Relaxed point defects in LaIrSi3 (I4mm)

Each is one defect in a periodic cell, named by the atoms that it adds and removes. Nearby atoms may have rearranged, and its site needn't be the most stable one. Unless it was free, the lattice is the bulk crystal's, which may come from another functional.

One interstitial H atom (HIr2La2Si6), relaxed in r2SCAN with the lattice free:
11
Lattice="-4.273 -4.4008 -0.0751 -8.5476 -8.6268 9.7295 10.6877 15.138 -14.556" pbc="T T T"
Si 8.555 12.801 -13.818
Ir 6.395 10.776 -11.268
La 4.311 8.594 -9.771
Si 2.128 4.645 -7.35
Ir 0.005 4.246 -6.458
Si -2.186 -0.043 -2.607
Si -0.006 2.12 -2.596
La -4.328 -4.376 -0.038
H -2.145 -0.601 1.072
Si -4.238 -2.151 2.312
Si -8.573 -8.607 5.607
